Relaxed structures from a DFT study of Hf on C's site in SiC (P63mc); 4H polytype, hexagonal (h) C site, neutral, Hf relaxed off the site, like an interstitial beside a vacancy

They can include metastable forms, forms that only their symmetry keeps from distorting, and reference structures, such as a clean host or a free molecule. Many lattices were held, and may come from another functional.

A supercell with the defect (35 C, 1 Hf and 36 Si atoms), relaxed in r2SCAN:
72
Lattice="9.228 0 0 4.614 7.9917 0 0 0 10.0714" pbc="T T T"
Si 1.54 2.664 0.022
Si 7.689 2.663 0.022
Si 4.615 7.989 0.022
C 0.001 0 1.902
C 1.537 2.662 1.902
C 4.614 2.663 1.87
C 7.692 2.661 1.902
C 3.077 5.326 1.87
C 6.153 5.326 1.87
C 9.229 5.329 1.879
C 7.693 7.989 1.879
C 10.764 7.989 1.879
Si 3.079 1.777 2.492
Si 6.149 1.777 2.493
Si 4.615 4.438 2.497
Si 7.688 4.439 2.492
Si 10.771 4.44 2.493
Si 6.152 7.098 2.493
Si 9.229 7.102 2.516
Si 12.306 7.099 2.492
Si 9.229 1.775 2.701
C 3.165 1.735 4.373
C 6.058 1.736 4.374
C 4.615 4.438 4.399
C 7.681 4.534 4.373
C 10.781 4.539 4.374
C 6.233 7.039 4.374
C 12.227 7.045 4.373
C 9.229 7.102 4.411
Si 4.612 2.662 5.048
Si 3.078 5.329 5.048
Si 6.155 5.324 5.048
Si 9.23 5.334 5.032
Si 7.697 7.985 5.032
Si 10.76 7.987 5.032
Si 1.971 2.915 5.065
Si 7.255 2.911 5.066
Si 4.617 7.491 5.064
Hf 9.228 1.776 5.507
C 4.613 2.658 6.937
C 6.157 5.327 6.937
C 9.229 5.336 6.916
C 12.302 5.33 6.937
C 7.699 7.985 6.916
C 10.758 7.986 6.916
C 1.578 2.685 6.955
C 7.652 2.685 6.955
C 4.615 7.946 6.954
Si 1.577 0.865 7.581
Si 4.614 0.89 7.557
Si 7.653 0.864 7.581
Si 3.089 3.558 7.567
Si 6.14 3.558 7.567
Si 9.229 3.595 7.581
Si 4.615 6.2 7.567
Si 7.688 6.212 7.557
Si 10.77 6.213 7.557
C 4.615 0.887 9.444
C 7.69 6.214 9.444
C 10.767 6.214 9.444
C 1.537 0.888 9.456
C 7.693 0.887 9.456
C 9.228 3.548 9.456
C 3.08 3.553 9.452
C 6.149 3.552 9.452
C 4.615 6.211 9.452
Si 4.615 2.669 10.067
Si 3.082 5.324 10.067
Si 6.147 5.323 10.067
Si 9.229 5.332 10.069
Si 7.695 7.988 10.069
Si 10.762 7.988 10.069

A supercell with the defect (127 C, 1 Hf and 128 Si atoms), relaxed in r2SCAN:
256
Lattice="12.304 0 0 6.152 10.6556 0 0 0 20.1428" pbc="T T T"
Si 12.303 0.004 0.024
Si 10.77 2.66 0.024
Si 13.836 2.66 0.024
C 6.152 0 1.885
C 1.541 2.665 1.909
C 4.621 2.668 1.872
C 7.682 2.668 1.872
C 10.763 2.665 1.909
C 3.083 5.332 1.872
C 6.152 5.328 1.877
C 9.221 5.332 1.872
C 12.304 5.332 1.881
C 4.614 7.983 1.872
C 7.69 7.983 1.872
C 10.765 7.991 1.885
C 13.842 7.991 1.885
C 6.152 10.652 1.909
C 9.232 10.653 1.881
C 15.376 10.653 1.881
Si 3.088 1.779 2.495
Si 6.153 1.779 2.509
Si 9.218 1.779 2.495
Si 4.617 4.442 2.506
Si 7.689 4.442 2.506
Si 10.759 4.449 2.495
Si 13.85 4.449 2.495
Si 6.153 7.102 2.506
Si 9.226 7.103 2.509
Si 12.305 7.106 2.514
Si 15.383 7.103 2.509
Si 7.694 9.758 2.495
Si 10.768 9.767 2.514
Si 13.841 9.767 2.514
Si 16.915 9.758 2.495
Si 12.305 1.777 2.701
C 3.208 1.744 4.38
C 9.1 1.744 4.38
C 6.154 1.773 4.404
C 4.621 4.445 4.409
C 7.687 4.445 4.409
C 10.732 4.571 4.38
C 13.88 4.571 4.38
C 6.154 7.099 4.409
C 9.234 7.108 4.404
C 12.306 7.115 4.409
C 15.378 7.108 4.404
C 7.786 9.674 4.38
C 16.826 9.674 4.38
C 10.776 9.765 4.409
C 13.836 9.765 4.409
Si 6.153 -0.001 5.031
Si 4.669 2.665 5.041
Si 7.637 2.665 5.041
Si 1.978 2.918 5.047
Si 10.328 2.918 5.047
Si 6.153 5.329 5.038
Si 12.305 5.348 5.032
Si 3.104 5.375 5.041
Si 9.202 5.375 5.041
Si 4.589 7.946 5.041
Si 7.717 7.946 5.041
Si 10.768 7.993 5.031
Si 13.841 7.993 5.031
Si 6.153 10.149 5.047
Si 9.246 10.647 5.032
Si 15.364 10.647 5.032
Hf 12.306 1.778 5.485
C 1.585 2.691 6.949
C 4.631 2.664 6.932
C 7.673 2.664 6.932
C 10.719 2.691 6.949
C 3.085 5.343 6.932
C 6.152 5.328 6.931
C 9.22 5.343 6.932
C 12.304 5.343 6.919
C 4.606 7.977 6.932
C 7.699 7.977 6.932
C 10.768 7.993 6.921
C 13.841 7.993 6.921
C 6.152 10.601 6.949
C 9.242 10.648 6.919
C 15.367 10.648 6.919
C 12.304 10.654 6.921
Si 1.577 0.865 7.571
Si 4.624 0.89 7.557
Si 7.678 0.89 7.557
Si 10.726 0.865 7.571
Si 3.101 3.566 7.557
Si 6.151 3.554 7.571
Si 9.202 3.566 7.557
Si 12.303 3.597 7.571
Si 4.615 6.214 7.571
Si 7.687 6.214 7.571
Si 10.758 6.223 7.557
Si 13.849 6.223 7.557
Si 6.151 8.849 7.557
Si 9.231 8.868 7.557
Si 12.303 8.879 7.552
Si 15.376 8.868 7.557
C 1.535 0.887 9.449
C 10.765 0.887 9.449
C 12.302 3.549 9.449
C 12.302 8.878 9.447
C 4.612 0.887 9.45
C 7.688 0.887 9.45
C 3.085 3.557 9.454
C 6.15 3.553 9.46
C 9.215 3.557 9.454
C 4.614 6.213 9.46
C 7.686 6.213 9.46
C 10.763 6.214 9.45
C 13.841 6.214 9.45
C 6.15 8.865 9.454
C 9.225 8.877 9.45
C 15.379 8.877 9.45
Si 1.546 2.668 10.07
Si 4.615 2.665 10.08
Si 7.687 2.665 10.08
Si 10.756 2.668 10.07
Si 3.078 5.328 10.08
Si 6.151 5.327 10.084
Si 9.224 5.328 10.08
Si 12.303 5.332 10.076
Si 4.614 7.988 10.08
Si 7.688 7.988 10.08
Si 10.766 7.991 10.074
Si 13.84 7.991 10.074
Si 6.151 10.645 10.07
Si 9.232 10.652 10.076
Si 12.303 10.654 10.074
Si 15.374 10.652 10.076
C 0 -0.001 11.956
C 3.075 0 11.96
C 6.152 0 11.961
C 9.228 0 11.96
C 1.538 2.664 11.956
C 4.614 2.663 11.964
C 7.689 2.663 11.964
C 10.765 2.664 11.956
C 6.152 5.328 11.967
C 9.228 5.329 11.964
C 12.304 5.327 11.96
C 15.379 5.329 11.964
C 7.691 7.991 11.964
C 10.766 7.992 11.961
C 13.841 7.992 11.961
C 16.916 7.991 11.964
Si 3.076 1.777 12.592
Si 6.153 1.776 12.595
Si 9.229 1.777 12.592
Si 12.305 1.777 12.588
Si 4.614 4.44 12.595
Si 7.691 4.44 12.595
Si 10.766 4.44 12.592
Si 13.843 4.44 12.592
Si 6.153 7.105 12.595
Si 9.229 7.105 12.595
Si 12.305 7.104 12.593
Si 15.38 7.105 12.595
Si 7.69 9.768 12.592
Si 10.767 9.768 12.593
Si 13.843 9.768 12.593
Si 16.919 9.768 12.592
C 3.077 1.778 14.484
C 6.154 1.777 14.485
C 9.231 1.778 14.484
C 12.306 1.778 14.481
C 4.615 4.441 14.485
C 7.693 4.441 14.485
C 10.769 4.44 14.484
C 13.843 4.44 14.484
C 6.154 7.106 14.485
C 9.23 7.106 14.485
C 12.306 7.105 14.484
C 15.381 7.106 14.485
C 7.691 9.771 14.484
C 10.767 9.77 14.484
C 13.845 9.77 14.484
C 16.921 9.771 14.484
Si 0.001 0.002 15.11
Si 3.076 0.002 15.11
Si 6.153 0.001 15.108
Si 9.23 0.002 15.11
Si 1.538 2.664 15.11
Si 4.614 2.664 15.108
Si 7.692 2.664 15.108
Si 10.768 2.664 15.11
Si 3.076 5.328 15.108
Si 6.153 5.329 15.106
Si 9.23 5.328 15.108
Si 12.305 5.327 15.11
Si 4.615 7.994 15.108
Si 7.691 7.994 15.108
Si 10.767 7.993 15.108
Si 13.843 7.993 15.108
C 0 0.002 16.996
C 3.075 0.001 16.996
C 6.152 0 16.994
C 9.23 0.001 16.996
C 1.537 2.663 16.996
C 4.613 2.664 16.992
C 7.691 2.664 16.992
C 10.768 2.663 16.996
C 3.075 5.327 16.992
C 6.152 5.328 16.988
C 9.229 5.327 16.992
C 12.304 5.326 16.996
C 4.615 7.993 16.992
C 7.69 7.993 16.992
C 10.767 7.992 16.994
C 13.842 7.992 16.994
Si 1.535 0.889 17.633
Si 4.613 0.887 17.624
Si 7.689 0.887 17.624
Si 10.767 0.889 17.633
Si 3.073 3.55 17.627
Si 9.229 3.55 17.627
Si 12.303 3.549 17.633
Si 6.151 3.552 17.619
Si 4.614 6.215 17.619
Si 7.689 6.215 17.619
Si 10.765 6.215 17.624
Si 13.841 6.215 17.624
Si 6.151 8.882 17.627
Si 9.227 8.879 17.624
Si 12.303 8.879 17.625
Si 15.379 8.879 17.624
C 1.534 0.887 19.527
C 4.613 0.887 19.515
C 7.687 0.887 19.515
C 10.766 0.887 19.527
C 3.071 3.548 19.517
C 9.229 3.548 19.517
C 12.302 3.548 19.527
C 6.15 3.552 19.507
C 4.614 6.213 19.507
C 7.686 6.213 19.507
C 10.763 6.214 19.515
C 13.841 6.214 19.515
C 6.15 8.881 19.517
C 9.226 8.877 19.515
C 12.302 8.878 19.518
C 15.378 8.877 19.515
Si 3.075 -0.001 20.137
Si 6.151 0 20.139
Si 9.227 -0.001 20.137
Si 4.614 2.667 20.132
Si 7.688 2.667 20.132
Si 3.079 5.326 20.132
Si 6.151 5.327 20.131
Si 9.223 5.326 20.132
Si 12.303 5.327 20.137
Si 4.615 7.988 20.132
Si 7.687 7.988 20.132
Si 10.764 7.99 20.139
Si 13.842 7.99 20.139

A supercell with the defect (35 C, 1 Hf and 36 Si atoms), relaxed in HSE06 with r2SCAN's correction to the forces for the k-mesh:
72
Lattice="9.2062 0 0 4.6031 7.9728 0 0 0 10.0483" pbc="T T T"
Si 7.668 2.656 0.023
Si 10.738 2.656 0.023
Si 13.806 7.97 0.023
C 9.206 0.004 1.899
C 4.603 2.658 1.867
C 7.675 2.655 1.899
C 10.737 2.655 1.899
C 3.069 5.314 1.867
C 6.137 5.314 1.867
C 9.206 5.317 1.875
C 7.674 7.971 1.875
C 10.738 7.971 1.875
Si 3.074 1.776 2.487
Si 6.137 1.776 2.487
Si 4.606 4.431 2.493
Si 7.671 4.432 2.487
Si 10.746 4.432 2.487
Si 6.139 7.085 2.487
Si 9.209 7.089 2.511
Si 12.278 7.085 2.487
Si 9.209 1.773 2.702
C 3.166 1.739 4.364
C 6.052 1.739 4.364
C 4.609 4.435 4.391
C 7.665 4.533 4.364
C 10.759 4.533 4.364
C 6.222 7.033 4.364
C 12.202 7.033 4.364
C 9.212 7.093 4.401
Si 3.077 0 5.021
Si 6.134 0 5.021
Si 4.606 2.659 5.035
Si 1.965 2.908 5.048
Si 7.247 2.908 5.048
Si 6.142 5.32 5.035
Si 9.209 5.325 5.021
Si 12.276 5.32 5.035
Si 4.606 7.482 5.048
Hf 9.212 1.778 5.497
C 1.575 2.68 6.933
C 4.604 2.654 6.92
C 7.633 2.68 6.933
C 6.141 5.317 6.92
C 9.207 5.324 6.901
C 12.272 5.317 6.92
C 4.604 7.927 6.933
C 7.68 7.968 6.901
C 10.733 7.968 6.901
Si 4.601 0.887 7.54
Si 7.667 6.197 7.54
Si 10.741 6.197 7.54
Si 1.569 0.862 7.563
Si 7.633 0.862 7.563
Si 3.079 3.548 7.551
Si 6.123 3.548 7.551
Si 9.204 3.583 7.563
Si 4.601 6.184 7.551
C 1.525 0.882 9.433
C 4.597 0.881 9.422
C 7.668 0.882 9.433
C 3.065 3.54 9.431
C 6.129 3.54 9.431
C 9.2 3.535 9.433
C 4.597 6.193 9.431
C 7.665 6.195 9.422
C 10.735 6.195 9.422
Si 4.6 2.661 10.044
Si 3.07 5.31 10.044
Si 6.129 5.31 10.044
Si 9.203 5.318 10.046
Si 7.673 7.968 10.046
Si 10.733 7.968 10.046

A supercell with the defect (35 C, 1 Hf and 36 Si atoms), relaxed in PBEsol with r2SCAN's correction to the forces for the k-mesh:
72
Lattice="9.2371 0 0 4.6185 7.9995 0 0 0 10.0796" pbc="T T T"
Si 4.616 2.667 0.003
Si 7.687 2.658 0.016
Si 10.776 2.667 0.011
Si 9.229 5.332 0.006
Si 12.315 5.334 0.003
Si 7.692 7.993 0.005
Si 13.843 7.998 0.018
C 7.674 2.648 1.894
C 4.592 2.654 1.883
C 10.752 2.652 1.88
C 6.143 5.323 1.855
C 9.222 5.319 1.89
C 12.295 5.315 1.885
C 7.68 7.991 1.889
C 10.754 7.984 1.874
C 13.831 7.99 1.898
Si 3.039 1.776 2.509
Si 6.129 1.764 2.486
Si 4.614 4.44 2.496
Si 7.674 4.434 2.491
Si 10.758 4.409 2.511
Si 6.139 7.093 2.494
Si 9.218 7.098 2.52
Si 12.293 7.092 2.49
Si 9.217 1.77 2.666
C 3.035 1.721 4.403
C 6.022 1.722 4.363
C 10.712 4.433 4.406
C 4.635 4.455 4.384
C 7.654 4.507 4.376
C 6.193 7.032 4.381
C 12.214 7.029 4.373
C 9.207 7.091 4.416
Si 7.328 2.81 5.001
Si 6.144 5.319 5.04
Si 9.202 5.314 5.047
Si 4.575 7.647 4.985
Si 7.663 7.974 5.046
Si 10.738 7.974 5.03
Si 4.597 2.674 5.061
Si 3.077 5.311 5.06
Hf 9.486 1.952 5.367
Si 2.333 3.118 5.369
C 0.016 0.024 6.893
C 6.158 -0.001 6.912
C 7.723 2.671 6.9
C 6.166 5.336 6.927
C 9.244 5.349 6.932
C 7.711 7.996 6.931
C 4.672 2.654 6.959
C 12.336 5.382 6.959
C 1.606 2.708 7.062
Si 1.587 0.874 7.595
Si 4.63 0.889 7.567
Si 7.681 0.877 7.555
Si 3.164 3.602 7.613
Si 6.187 3.552 7.559
Si 9.247 3.605 7.599
Si 7.7 6.222 7.565
Si 10.785 6.231 7.566
Si 4.63 6.25 7.558
C 7.689 0.883 9.443
C 6.155 3.549 9.449
C 4.613 6.226 9.448
C 1.526 0.881 9.468
C 4.605 0.882 9.455
C 9.223 3.545 9.47
C 3.087 3.561 9.482
C 7.691 6.216 9.452
C 10.765 6.213 9.455
Si 6.149 5.329 10.063
Si 10.764 7.992 10.07

A supercell with the defect (35 C, 1 Hf and 36 Si atoms), relaxed in PBEsol with r2SCAN's correction to the forces for the k-mesh:
72
Lattice="9.2371 0 0 4.6185 7.9995 0 0 0 10.0796" pbc="T T T"
Si 7.694 2.664 0.023
Si 10.773 2.664 0.023
Si 13.852 7.997 0.023
C 9.237 0.008 1.908
C 4.618 2.666 1.872
C 7.705 2.661 1.908
C 10.769 2.661 1.908
C 3.079 5.332 1.872
C 6.158 5.332 1.872
C 9.237 5.335 1.878
C 7.7 7.997 1.878
C 10.774 7.997 1.878
Si 3.083 1.781 2.493
Si 6.159 1.781 2.493
Si 4.621 4.446 2.498
Si 7.698 4.446 2.493
Si 10.781 4.446 2.493
Si 6.16 7.11 2.493
Si 9.24 7.112 2.517
Si 12.319 7.11 2.493
Si 9.24 1.779 2.723
C 3.175 1.742 4.375
C 6.075 1.742 4.375
C 4.625 4.45 4.401
C 7.696 4.549 4.375
C 10.791 4.549 4.375
C 6.246 7.061 4.375
C 9.243 7.117 4.414
C 12.241 7.061 4.375
Si 3.089 0 5.038
Si 6.155 0 5.038
Si 9.24 5.344 5.038
Si 4.622 2.672 5.054
Si 1.988 2.927 5.075
Si 7.255 2.927 5.075
Si 3.083 5.336 5.054
Si 6.16 5.336 5.054
Si 4.622 7.489 5.075
Hf 9.243 1.784 5.533
C 4.619 2.662 6.942
C 6.162 5.335 6.942
C 9.238 5.344 6.922
C 12.313 5.335 6.942
C 7.708 7.994 6.922
C 10.768 7.994 6.922
C 1.576 2.687 6.953
C 7.663 2.687 6.953
C 4.619 7.958 6.953
Si 1.576 0.864 7.584
Si 4.617 0.89 7.562
Si 7.657 0.864 7.584
Si 3.089 3.56 7.572
Si 6.144 3.56 7.572
Si 9.235 3.597 7.584
Si 4.617 6.205 7.572
Si 7.692 6.218 7.562
Si 10.778 6.218 7.562
C 1.53 0.885 9.462
C 4.612 0.884 9.45
C 7.694 0.885 9.462
C 9.23 3.546 9.462
C 3.074 3.551 9.46
C 6.15 3.551 9.46
C 4.612 6.215 9.46
C 7.69 6.216 9.45
C 10.771 6.216 9.45
Si 4.615 2.67 10.074
Si 3.08 5.328 10.074
Si 6.149 5.328 10.074
Si 9.233 5.336 10.075
Si 7.698 7.995 10.075
Si 10.768 7.995 10.075
